Relaxed surfaces of Si48Ga8Te7 (R3m)

Miller indices refer to the conventional cell with roughly a = 7.7 Å, c = 81.3 Å. A slab's termination, or an adsorbate's site, needn't be the most stable one. Unless it was free, the lattice is the bulk crystal's, which may come from another functional.

A (0001) slab (8 Ga, 48 Si and 7 Te atoms), relaxed in r2SCAN+D4 with the first 40 atoms held:
63
Lattice="7.7197 0 0 -3.8599 6.6855 0 0 0 38.095" pbc="T T F"
Si 1.928 1.113 11.632
Si 5.792 1.113 11.632
Si 0 4.457 11.641
Si 3.86 4.459 11.632
Si 1.929 1.113 13.985
Si 5.791 1.113 13.985
Si 0 4.457 13.994
Si 3.86 4.459 13.985
Si 0 2.226 14.763
Si 3.86 2.228 14.756
Si -1.932 5.572 14.763
Si 1.932 5.572 14.763
Si 0 2.226 17.113
Si 3.86 2.228 17.107
Si -1.932 5.573 17.113
Si 1.932 5.573 17.113
Si 0 0 17.903
Si 3.86 0 17.886
Si -1.93 3.343 17.886
Si 1.93 3.343 17.886
Si 0 0 20.28
Si 3.86 0 20.256
Si -1.93 3.343 20.256
Si 1.93 3.343 20.256
Si 0 2.237 21.044
Si 3.86 2.228 21.031
Si -1.923 5.567 21.044
Si 1.923 5.567 21.044
Si 0 2.239 23.396
Si 3.86 2.228 23.377
Si -1.921 5.566 23.396
Si 1.921 5.566 23.396
Si 1.93 1.114 24.147
Si 5.79 1.114 24.147
Si 3.86 4.457 24.147
Si 0 4.457 24.222
Si 1.929 1.114 26.49
Si 5.791 1.114 26.49
Si 3.86 4.458 26.49
Si 0 4.457 26.615
Te 0 2.23 7.135
Te 3.86 2.228 7.141
Te -1.929 5.571 7.135
Te 1.929 5.571 7.135
Ga 0 0 8.479
Ga -1.928 3.344 8.484
Ga 1.928 3.344 8.484
Ga 0 6.683 8.484
Si 0 0 10.861
Si -1.929 3.343 10.867
Si 1.929 3.343 10.867
Si 0 6.684 10.867
Si 0 0 27.264
Si 3.86 0.033 27.297
Si 1.959 3.326 27.297
Si 5.761 3.326 27.297
Ga 0 0 29.646
Ga 3.86 0.244 29.698
Ga 2.142 3.221 29.698
Ga 5.578 3.221 29.698
Te 0 2.228 30.974
Te -1.93 5.571 30.974
Te 1.93 5.571 30.974

A (11-20) slab (24 Ga, 144 Si and 21 Te atoms), relaxed in r2SCAN+D4 with the first 93 atoms held:
189
Lattice="13.371 0 0 4.457 27.4072 0 0 0 26.2988" pbc="T T F"
Si 3.343 1.163 11.22
Si 10.028 1.163 11.219
Si 5.567 1.952 11.227
Si 12.252 1.952 11.212
Si 5.566 4.304 11.228
Si 12.252 4.304 11.21
Si 1.114 5.054 11.22
Si 7.8 5.054 11.219
Si 7.799 7.398 11.218
Si 14.485 7.398 11.221
Si 3.325 8.206 11.189
Te 5.569 11.873 11.223
Te 12.255 11.873 11.216
Te 3.338 15.445 11.211
Te 10.023 15.445 11.228
Ga 7.8 16.801 11.22
Ga 14.486 16.801 11.219
Si 7.8 19.183 11.221
Si 14.486 19.183 11.218
Si 5.57 19.947 11.221
Si 12.256 19.947 11.218
Si 5.57 22.3 11.221
Si 12.256 22.3 11.218
Si 10.029 23.078 11.218
Si 16.715 23.078 11.221
Si 10.03 25.428 11.217
Si 16.715 25.428 11.222
Si 7.8 26.201 11.22
Si 14.485 26.201 11.219
Si 10.011 8.206 11.25
Ga 9.896 10.607 11.449
Si 6.685 1.163 13.149
Si 13.371 1.188 13.149
Si 8.914 1.939 13.149
Si 2.237 1.952 13.149
Si 2.239 4.304 13.149
Si 8.914 4.284 13.149
Si 4.457 5.129 13.149
Si 11.143 5.054 13.149
Si 11.144 7.398 13.149
Si 4.457 7.522 13.149
Si 6.721 8.206 13.149
Si 13.371 8.172 13.149
Ga 6.951 10.607 13.149
Ga 13.371 10.552 13.149
Te 2.232 11.873 13.149
Te 6.696 15.445 13.149
Te 13.371 15.459 13.149
Ga 4.457 16.779 13.149
Ga 11.141 16.801 13.149
Si 4.457 19.167 13.149
Si 11.141 19.183 13.149
Si 15.602 19.947 13.149
Si 8.914 19.956 13.149
Si 8.914 22.309 13.149
Si 15.601 22.3 13.149
Si 6.683 23.078 13.149
Si 13.371 23.071 13.149
Si 6.683 25.428 13.149
Si 13.371 25.422 13.149
Si 4.457 26.218 13.149
Si 11.142 26.201 13.149
Ga 9.896 10.607 14.85
Si 10.011 8.206 15.049
Si 3.343 1.163 15.079
Si 10.028 1.163 15.079
Si 5.567 1.952 15.072
Si 12.252 1.952 15.087
Si 5.566 4.304 15.07
Si 12.252 4.304 15.088
Si 1.114 5.054 15.079
Si 7.8 5.054 15.08
Si 7.799 7.398 15.081
Si 14.485 7.398 15.078
Si 3.325 8.206 15.11
Te 5.569 11.873 15.076
Te 12.255 11.873 15.082
Te 3.338 15.445 15.088
Te 10.023 15.445 15.071
Ga 7.8 16.801 15.079
Ga 14.486 16.801 15.08
Si 7.8 19.183 15.078
Si 14.486 19.183 15.081
Si 5.57 19.947 15.077
Si 12.256 19.947 15.081
Si 5.57 22.3 15.078
Si 12.256 22.3 15.081
Si 10.029 23.078 15.081
Si 16.715 23.078 15.078
Si 10.03 25.428 15.082
Si 16.715 25.428 15.077
Si 7.8 26.201 15.079
Si 14.485 26.201 15.079
Te 3.451 15.78 6.875
Si 14.645 19.533 7.047
Si 10.189 8.029 7.122
Si 5.75 1.968 7.168
Si 7.891 5.058 7.211
Te 12.91 11.509 7.171
Si 12.305 22.439 7.201
Si 10.194 25.473 7.195
Ga 14.846 17.219 7.534
Ga 10.721 10.281 7.771
Si 12.629 20.277 7.911
Si 3.78 1.122 8.022
Si 5.899 4.126 7.97
Si 8.16 7.229 7.985
Si 10.313 23.321 7.986
Si 8.225 26.281 8.05
Te 7.007 15.835 8.938
Te 13.401 15.521 9.014
Ga 4.583 16.642 9.048
Si 4.225 7.588 9.101
Si 6.448 22.903 9.131
Si 6.644 1.204 9.234
Si 8.921 4.325 9.181
Si 11.151 7.583 9.229
Te 9.044 11.887 9.183
Si 15.576 19.938 9.199
Si 13.34 23.104 9.223
Si 11.132 26.219 9.245
Si 13.316 1.217 9.257
Si 2.129 2.015 9.338
Si 4.418 5.267 9.331
Si 6.504 8.147 9.303
Si 11.069 19.23 9.265
Si 8.715 22.323 9.33
Si 6.642 25.215 9.326
Si 2.321 4.296 9.442
Ga 14.103 10.78 9.419
Si 8.909 20.025 9.407
Si 13.313 25.432 9.405
Si 8.818 2.008 9.462
Si 15.467 22.224 9.514
Si 10.998 5.284 9.575
Ga 6.948 10.449 9.592
Ga 11.329 16.905 9.559
Si 4.291 18.969 9.573
Si 13.258 8.517 9.667
Si 4.753 26.467 9.722
Ga 2.933 10.583 10.943
Ga 2.933 10.583 15.356
Si 13.258 8.517 16.632
Si 4.753 26.467 16.577
Si 10.998 5.284 16.724
Ga 6.948 10.449 16.707
Ga 11.329 16.905 16.74
Si 4.291 18.969 16.726
Si 8.818 2.008 16.837
Si 15.467 22.224 16.785
Si 2.321 4.296 16.857
Ga 14.103 10.78 16.88
Si 8.909 20.025 16.892
Si 13.313 25.432 16.893
Si 13.316 1.217 17.042
Si 2.129 2.015 16.961
Si 4.418 5.267 16.968
Si 6.504 8.147 16.996
Si 11.069 19.23 17.033
Si 8.715 22.323 16.969
Si 6.642 25.215 16.973
Si 6.644 1.204 17.065
Si 8.921 4.325 17.118
Si 11.151 7.583 17.07
Te 9.044 11.887 17.116
Si 15.576 19.938 17.1
Si 13.34 23.104 17.075
Si 11.132 26.219 17.054
Si 4.225 7.588 17.198
Si 6.448 22.903 17.168
Te 13.401 15.521 17.285
Ga 4.583 16.642 17.251
Te 7.007 15.835 17.36
Si 8.225 26.281 18.248
Si 3.78 1.122 18.277
Si 5.899 4.126 18.328
Si 8.16 7.229 18.313
Si 10.313 23.321 18.313
Si 12.629 20.277 18.387
Ga 10.721 10.281 18.528
Ga 14.846 17.219 18.765
Si 5.75 1.968 19.13
Si 7.891 5.058 19.088
Te 12.91 11.509 19.128
Si 12.305 22.439 19.098
Si 10.194 25.473 19.104
Si 10.189 8.029 19.177
Si 14.645 19.533 19.252
Te 3.451 15.78 19.423

A (11-20) slab (24 Ga, 144 Si and 21 Te atoms), relaxed in r2SCAN+D4 with the first 93 atoms held:
189
Lattice="13.371 0 0 4.457 27.4072 0 0 0 26.2988" pbc="T T F"
Si 3.343 1.163 11.22
Si 10.028 1.163 11.219
Si 5.567 1.952 11.227
Si 12.252 1.952 11.212
Si 5.566 4.304 11.228
Si 12.252 4.304 11.21
Si 1.114 5.054 11.22
Si 7.8 5.054 11.219
Si 7.799 7.398 11.218
Si 14.485 7.398 11.221
Si 3.325 8.206 11.189
Te 5.569 11.873 11.223
Te 12.255 11.873 11.216
Te 3.338 15.445 11.211
Te 10.023 15.445 11.228
Ga 7.8 16.801 11.22
Ga 14.486 16.801 11.219
Si 7.8 19.183 11.221
Si 14.486 19.183 11.218
Si 5.57 19.947 11.221
Si 12.256 19.947 11.218
Si 5.57 22.3 11.221
Si 12.256 22.3 11.218
Si 10.029 23.078 11.218
Si 16.715 23.078 11.221
Si 10.03 25.428 11.217
Si 16.715 25.428 11.222
Si 7.8 26.201 11.22
Si 14.485 26.201 11.219
Si 10.011 8.206 11.25
Ga 9.896 10.607 11.449
Si 6.685 1.163 13.149
Si 13.371 1.188 13.149
Si 8.914 1.939 13.149
Si 2.237 1.952 13.149
Si 2.239 4.304 13.149
Si 8.914 4.284 13.149
Si 4.457 5.129 13.149
Si 11.143 5.054 13.149
Si 11.144 7.398 13.149
Si 4.457 7.522 13.149
Si 6.721 8.206 13.149
Si 13.371 8.172 13.149
Ga 6.951 10.607 13.149
Ga 13.371 10.552 13.149
Te 2.232 11.873 13.149
Te 6.696 15.445 13.149
Te 13.371 15.459 13.149
Ga 4.457 16.779 13.149
Ga 11.141 16.801 13.149
Si 4.457 19.167 13.149
Si 11.141 19.183 13.149
Si 15.602 19.947 13.149
Si 8.914 19.956 13.149
Si 8.914 22.309 13.149
Si 15.601 22.3 13.149
Si 6.683 23.078 13.149
Si 13.371 23.071 13.149
Si 6.683 25.428 13.149
Si 13.371 25.422 13.149
Si 4.457 26.218 13.149
Si 11.142 26.201 13.149
Ga 9.896 10.607 14.85
Si 10.011 8.206 15.049
Si 3.343 1.163 15.079
Si 10.028 1.163 15.079
Si 5.567 1.952 15.072
Si 12.252 1.952 15.087
Si 5.566 4.304 15.07
Si 12.252 4.304 15.088
Si 1.114 5.054 15.079
Si 7.8 5.054 15.08
Si 7.799 7.398 15.081
Si 14.485 7.398 15.078
Si 3.325 8.206 15.11
Te 5.569 11.873 15.076
Te 12.255 11.873 15.082
Te 3.338 15.445 15.088
Te 10.023 15.445 15.071
Ga 7.8 16.801 15.079
Ga 14.486 16.801 15.08
Si 7.8 19.183 15.078
Si 14.486 19.183 15.081
Si 5.57 19.947 15.077
Si 12.256 19.947 15.081
Si 5.57 22.3 15.078
Si 12.256 22.3 15.081
Si 10.029 23.078 15.081
Si 16.715 23.078 15.078
Si 10.03 25.428 15.082
Si 16.715 25.428 15.077
Si 7.8 26.201 15.079
Si 14.485 26.201 15.079
Te 3.45 15.776 6.877
Si 10.215 8.029 7.109
Si 14.639 19.523 7.051
Si 5.755 1.954 7.158
Si 7.907 5.043 7.194
Te 12.906 11.518 7.175
Si 12.293 22.425 7.202
Si 10.196 25.463 7.189
Ga 14.844 17.211 7.54
Ga 10.72 10.281 7.774
Si 12.621 20.265 7.915
Si 3.781 1.119 8.016
Si 5.917 4.111 7.958
Si 8.189 7.218 7.958
Si 10.309 23.315 7.995
Si 8.226 26.279 8.038
Te 7.009 15.828 8.94
Te 13.398 15.514 9.019
Ga 4.587 16.64 9.045
Si 6.455 22.903 9.136
Si 6.646 1.208 9.233
Si 8.928 4.341 9.19
Si 4.289 7.548 9.157
Si 11.155 7.574 9.229
Te 9.048 11.896 9.177
Si 15.573 19.936 9.2
Si 13.345 23.086 9.211
Si 11.117 26.223 9.24
Si 13.33 1.21 9.268
Si 2.137 2.023 9.335
Si 4.417 5.228 9.325
Si 6.551 8.153 9.294
Si 11.055 19.231 9.272
Si 8.717 22.304 9.333
Si 6.65 25.215 9.326
Si 2.293 4.309 9.411
Ga 14.095 10.774 9.419
Si 8.879 19.999 9.367
Si 13.283 25.407 9.436
Si 8.812 2.024 9.473
Si 11.033 5.266 9.532
Si 15.482 22.227 9.499
Ga 6.954 10.463 9.589
Ga 11.331 16.907 9.56
Si 4.287 18.966 9.576
Si 13.266 8.506 9.652
Si 4.756 26.46 9.719
Ga 2.929 10.587 10.934
Ga 2.929 10.587 15.365
Si 13.266 8.506 16.646
Si 4.756 26.46 16.58
Ga 6.954 10.463 16.71
Ga 11.331 16.907 16.739
Si 4.287 18.966 16.723
Si 8.812 2.024 16.826
Si 11.033 5.266 16.767
Si 15.482 22.227 16.8
Si 2.293 4.309 16.888
Ga 14.095 10.774 16.88
Si 8.879 19.999 16.931
Si 13.283 25.407 16.862
Si 13.33 1.21 17.03
Si 2.137 2.023 16.964
Si 4.417 5.228 16.973
Si 6.551 8.153 17.005
Si 11.055 19.231 17.027
Si 8.717 22.304 16.966
Si 6.65 25.215 16.973
Si 6.646 1.208 17.066
Si 8.928 4.341 17.109
Si 4.289 7.548 17.142
Si 11.155 7.574 17.07
Te 9.048 11.896 17.122
Si 15.573 19.936 17.099
Si 13.345 23.086 17.088
Si 11.117 26.223 17.059
Si 6.455 22.903 17.163
Te 13.398 15.514 17.28
Ga 4.587 16.64 17.254
Te 7.009 15.828 17.359
Si 3.781 1.119 18.283
Si 5.917 4.111 18.341
Si 8.189 7.218 18.341
Si 10.309 23.315 18.304
Si 8.226 26.279 18.261
Si 12.621 20.265 18.383
Ga 10.72 10.281 18.525
Ga 14.844 17.211 18.759
Si 5.755 1.954 19.141
Si 7.907 5.043 19.104
Te 12.906 11.518 19.124
Si 12.293 22.425 19.097
Si 10.196 25.463 19.11
Si 10.215 8.029 19.19
Si 14.639 19.523 19.248
Te 3.45 15.776 19.422

A (01-12) slab (16 Ga, 96 Si and 14 Te atoms), relaxed in r2SCAN+D4 with the first 49 atoms held:
126
Lattice="7.7197 0 0 0 27.7673 0 0 0 27.3626" pbc="T T F"
Si 0 22.946 11.404
Si 3.86 22.952 11.408
Si 1.932 17.363 11.626
Si 5.788 17.363 11.626
Si 1.899 5.414 11.957
Si 5.82 5.414 11.957
Si 1.931 19.686 12.003
Si 5.788 19.686 12.003
Si 0 26.819 12.034
Si 3.86 26.834 12.028
Ga 0 14.08 12.221
Ga 3.86 14.057 12.216
Si 0 1.367 12.41
Si 3.86 1.388 12.403
Ga 1.7 7.766 12.456
Ga 6.019 7.766 12.456
Si 0 16.43 12.604
Si 3.86 16.415 12.6
Te 1.921 12.561 13.107
Te 5.799 12.561 13.107
Si 1.93 1.948 13.634
Si 5.79 1.948 13.634
Te 3.86 8.858 13.625
Si 0 23.358 13.729
Si 3.86 23.374 13.731
Si 1.931 4.262 14.011
Si 5.789 4.262 14.011
Si 0 25.696 14.109
Si 3.86 25.72 14.113
Si 1.932 20.097 14.326
Si 5.788 20.097 14.326
Si 1.932 22.416 14.703
Si 5.787 22.416 14.703
Si 0 16.836 14.926
Si 3.86 16.827 14.922
Si 3.86 4.847 15.234
Si 0 4.886 15.204
Si 3.86 19.149 15.3
Si 0 19.158 15.304
Si 1.923 26.295 15.34
Si 5.797 26.295 15.34
Ga 0 7.293 15.363
Ga 1.929 13.543 15.519
Ga 5.791 13.543 15.519
Ga 3.86 7.196 15.616
Si 1.921 0.849 15.718
Si 5.799 0.849 15.718
Si 1.929 15.894 15.901
Si 5.791 15.894 15.901
Si 0 24.524 7.192
Si 3.86 24.509 7.158
Si 1.938 3.943 7.424
Si 5.782 3.943 7.424
Si 0 17.86 8.005
Si 3.86 17.866 8.015
Si 0 26.589 8.018
Si 3.86 26.566 8.006
Si 1.934 23.598 8.108
Si 5.785 23.598 8.108
Si 1.928 21.292 8.179
Si 5.791 21.292 8.179
Si 0 4.998 8.291
Si 3.86 5.018 8.302
Si 0 20.116 8.666
Si 3.86 20.122 8.67
Si 1.939 27.629 8.745
Si 5.78 27.629 8.745
Ga 0 7.225 8.972
Si 1.936 2.216 9.119
Si 5.784 2.216 9.119
Ga 3.86 7.218 9.085
Ga 1.931 14.911 9.234
Ga 5.788 14.911 9.234
Si 1.929 17.262 9.248
Si 5.791 17.262 9.248
Te 0 13.201 9.583
Te 3.86 13.195 9.573
Te 1.904 8.779 9.89
Te 5.816 8.779 9.89
Si 0 2.516 10.411
Si 3.86 2.578 10.422
Si 1.929 23.938 10.456
Si 5.791 23.938 10.456
Si 0 4.835 10.715
Si 3.86 4.934 10.754
Si 1.931 26.295 10.79
Si 5.789 26.295 10.79
Si 0 20.634 11.015
Si 3.86 20.64 11.02
Te 0 12.028 16.478
Te 3.86 12.05 16.504
Si 3.86 1.243 16.914
Si 0 1.31 16.941
Te 1.892 8.057 17.126
Te 5.827 8.057 17.126
Si 2.058 23.025 17.086
Si 5.662 23.025 17.086
Si 3.86 3.587 17.201
Si 0 3.711 17.237
Si 0 22.044 17.441
Si 1.93 25.407 17.501
Si 5.79 25.407 17.501
Si 0 19.722 17.598
Si 3.86 19.841 17.584
Si 1.925 16.609 18.227
Si 5.795 16.609 18.227
Si 3.86 22.099 18.296
Si 0 26.507 18.293
Si 3.86 26.524 18.296
Si 1.971 3.764 18.555
Si 5.749 3.764 18.555
Si 0 15.369 18.558
Si 3.86 15.385 18.56
Si 1.96 18.906 18.559
Si 5.76 18.906 18.559
Ga 1.611 6.102 18.948
Ga 6.108 6.102 18.948
Ga 0 13.007 18.984
Ga 3.86 13.029 19.009
Si 0 0.823 19.288
Si 3.86 0.834 19.305
Si 1.925 1.921 20.114
Si 5.794 1.921 20.114
Te 1.927 12.19 20.402
Te 5.793 12.19 20.402
Te 0 6.954 20.737

A (10-11) slab (16 Ga, 96 Si and 14 Te atoms), relaxed in r2SCAN+D4 with the first 47 atoms held:
126
Lattice="7.7197 0 0 -3.8599 27.4977 0 0 0 27.4477" pbc="T T F"
Si 0 19.3 11.638
Si 3.86 19.285 11.638
Si 1.939 4.38 11.737
Si 5.781 4.38 11.737
Ga 0 16.927 11.83
Ga 3.86 16.904 11.831
Si 1.937 2.036 11.927
Si 5.782 2.036 11.927
Si -1.932 25.615 12.24
Si 1.932 25.615 12.24
Si -1.932 23.273 12.43
Si 1.932 23.273 12.43
Si 0 7.554 12.59
Si 3.86 7.678 12.581
Si 0 5.218 12.781
Si 3.86 5.293 12.775
Te -1.921 15.665 13.055
Te 1.921 15.665 13.055
Ga 1.7 10.854 13.574
Ga 6.019 10.854 13.574
Si 0 22.597 13.604
Si 3.86 22.588 13.603
Si 1.899 8.451 13.654
Si 5.82 8.451 13.654
Si 3.86 20.242 13.793
Si 0 20.252 13.795
Si 1.93 1.431 14.207
Si 5.79 1.431 14.207
Te 3.86 12.195 14.446
Si -1.93 26.567 14.399
Si 1.93 26.567 14.399
Si -1.929 19.571 14.967
Si 1.929 19.571 14.967
Si 0 4.631 15.065
Si 3.86 4.65 15.053
Si 3.86 2.306 15.246
Ga -1.929 17.198 15.161
Ga 1.929 17.198 15.161
Si 0 2.293 15.255
Si 0 25.886 15.575
Si 3.86 25.88 15.573
Si 0 23.544 15.765
Si 3.86 23.537 15.764
Si 1.931 7.825 15.924
Si 5.789 7.825 15.924
Si 1.93 5.489 16.113
Si 5.79 5.489 16.113
Te 0 7.68 7.232
Si 0 21.193 7.221
Si 3.86 21.167 7.315
Si 1.986 0.823 7.659
Si 5.733 0.823 7.659
Si -1.908 20.037 8.016
Si 1.908 20.037 8.016
Si 3.86 4.174 8.091
Si -1.914 26.189 8.235
Si 1.914 26.189 8.235
Si 0 1.653 8.518
Ga -1.931 17.77 8.506
Ga 1.931 17.77 8.506
Si 3.86 1.863 8.586
Si 0 3.924 8.836
Si 0 25.097 8.921
Si 3.86 25.138 8.908
Si 0 22.732 9.085
Si 3.86 22.769 9.111
Si 1.749 7.204 9.176
Si 5.971 7.204 9.176
Te 0 16.137 9.204
Te 3.86 16.132 9.197
Si 2.032 4.88 9.41
Si 5.688 4.88 9.41
Si 3.86 8.069 10.045
Si 0 8.06 10.407
Ga 0 10.406 10.42
Ga 3.86 10.404 10.394
Si -1.925 22.283 10.35
Si 1.925 22.283 10.35
Si -1.933 19.936 10.464
Si 1.933 19.936 10.464
Si 0 1.165 10.882
Si 3.86 1.156 10.853
Te 1.929 12.003 10.96
Te 5.791 12.003 10.96
Si 0 26.277 11.05
Si 3.86 26.276 11.054
Te 0 16.339 16.727
Te 3.86 16.285 16.685
Ga 3.86 11.085 16.85
Si -1.935 22.889 16.867
Si 1.935 22.889 16.867
Si 0 8.646 16.956
Si 3.86 8.669 16.998
Ga 0 11.019 17.106
Si -1.903 20.56 17.086
Si 1.903 20.56 17.086
Si 3.86 1.614 17.541
Si 0 1.593 17.555
Si 0 26.73 17.781
Si 3.86 26.706 17.792
Te 1.922 12.458 18.021
Te 5.798 12.458 18.021
Si 3.86 20.162 18.337
Si 1.92 4.586 18.379
Si 5.8 4.586 18.379
Si 0 20.292 18.439
Si -1.922 25.656 18.584
Si 1.922 25.656 18.584
Si 1.933 2.254 18.731
Si 5.786 2.254 18.731
Si 0 5.804 18.815
Si 3.86 5.768 18.839
Ga 3.86 17.808 19.026
Ga 0 17.967 19.08
Si -1.796 23.412 19.199
Si 1.796 23.412 19.199
Si 3.86 8.035 19.301
Si 0 8.085 19.267
Si 3.86 22.328 19.3
Ga 2.61 10.588 19.884
Ga 5.11 10.588 19.884
Si 0 22.117 20.085
Te -1.915 16.869 20.388
Te 1.915 16.869 20.388
Si 1.885 8.472 20.632
Si 5.835 8.472 20.632

A (10-11) slab (16 Ga, 96 Si and 14 Te atoms), relaxed in r2SCAN+D4 with the first 47 atoms held:
126
Lattice="7.7197 0 0 -3.8599 27.4977 0 0 0 27.4477" pbc="T T F"
Si 0 19.3 11.638
Si 3.86 19.285 11.638
Si 1.939 4.38 11.737
Si 5.781 4.38 11.737
Ga 0 16.927 11.83
Ga 3.86 16.904 11.831
Si 1.937 2.036 11.927
Si 5.782 2.036 11.927
Si -1.932 25.615 12.24
Si 1.932 25.615 12.24
Si -1.932 23.273 12.43
Si 1.932 23.273 12.43
Si 0 7.554 12.59
Si 3.86 7.678 12.581
Si 0 5.218 12.781
Si 3.86 5.293 12.775
Te -1.921 15.665 13.055
Te 1.921 15.665 13.055
Ga 1.7 10.854 13.574
Ga 6.019 10.854 13.574
Si 0 22.597 13.604
Si 3.86 22.588 13.603
Si 1.899 8.451 13.654
Si 5.82 8.451 13.654
Si 3.86 20.242 13.793
Si 0 20.252 13.795
Si 1.93 1.431 14.207
Si 5.79 1.431 14.207
Te 3.86 12.195 14.446
Si -1.93 26.567 14.399
Si 1.93 26.567 14.399
Si -1.929 19.571 14.967
Si 1.929 19.571 14.967
Si 0 4.631 15.065
Si 3.86 4.65 15.053
Si 3.86 2.306 15.246
Ga -1.929 17.198 15.161
Ga 1.929 17.198 15.161
Si 0 2.293 15.255
Si 0 25.886 15.575
Si 3.86 25.88 15.573
Si 0 23.544 15.765
Si 3.86 23.537 15.764
Si 1.931 7.825 15.924
Si 5.789 7.825 15.924
Si 1.93 5.489 16.113
Si 5.79 5.489 16.113
Te 0 7.679 7.229
Si 0 21.181 7.243
Si 3.86 21.17 7.304
Si 1.986 0.825 7.654
Si 5.734 0.825 7.654
Si -1.917 20.031 8.019
Si 1.917 20.031 8.019
Si 3.86 4.174 8.087
Si -1.915 26.191 8.231
Si 1.915 26.191 8.231
Si 0 1.655 8.516
Ga -1.931 17.762 8.502
Ga 1.931 17.762 8.502
Si 3.86 1.863 8.584
Si 0 3.926 8.836
Si 0 25.101 8.918
Si 3.86 25.137 8.904
Si 0 22.737 9.089
Si 3.86 22.768 9.105
Si 1.748 7.204 9.175
Si 5.971 7.204 9.175
Te 0 16.133 9.202
Te 3.86 16.127 9.196
Si 2.033 4.88 9.41
Si 5.686 4.88 9.41
Si 3.86 8.073 10.043
Si -1.927 22.284 10.35
Si 1.927 22.284 10.35
Si 0 8.062 10.407
Ga 0 10.408 10.42
Ga 3.86 10.409 10.391
Si -1.933 19.938 10.464
Si 1.933 19.938 10.464
Si 0 1.164 10.88
Si 3.86 1.155 10.852
Te 1.927 12.005 10.96
Te 5.792 12.005 10.96
Si 0 26.277 11.049
Si 3.86 26.275 11.051
Te 0 16.319 16.704
Te 3.86 16.31 16.698
Ga 3.86 11.088 16.841
Si 0 8.655 16.949
Ga 0 11.045 16.931
Si -1.934 22.888 16.869
Si 1.934 22.888 16.869
Si 3.86 8.672 16.997
Si -1.904 20.558 17.086
Si 1.904 20.558 17.086
Si 3.86 1.62 17.546
Si 0 1.595 17.558
Si 0 26.732 17.781
Si 3.86 26.704 17.791
Te 1.904 12.46 17.972
Te 5.816 12.46 17.972
Si 3.86 20.173 18.341
Si 1.918 4.619 18.38
Si 5.802 4.619 18.38
Si 0 20.271 18.435
Si -1.92 25.658 18.586
Si 1.92 25.658 18.586
Si 1.932 2.284 18.716
Si 5.788 2.284 18.716
Si 0 5.845 18.82
Si 3.86 5.785 18.866
Ga 3.86 17.841 19.071
Ga 0 17.93 19.052
Si -1.796 23.414 19.2
Si 1.796 23.414 19.2
Si 0 8.126 19.271
Si 3.86 8.055 19.306
Si 3.86 22.333 19.319
Ga 2.602 10.625 19.839
Ga 5.117 10.625 19.839
Si 0 22.109 20.073
Te -1.911 16.872 20.385
Te 1.911 16.872 20.385
Si 1.89 8.519 20.633
Si 5.83 8.519 20.633
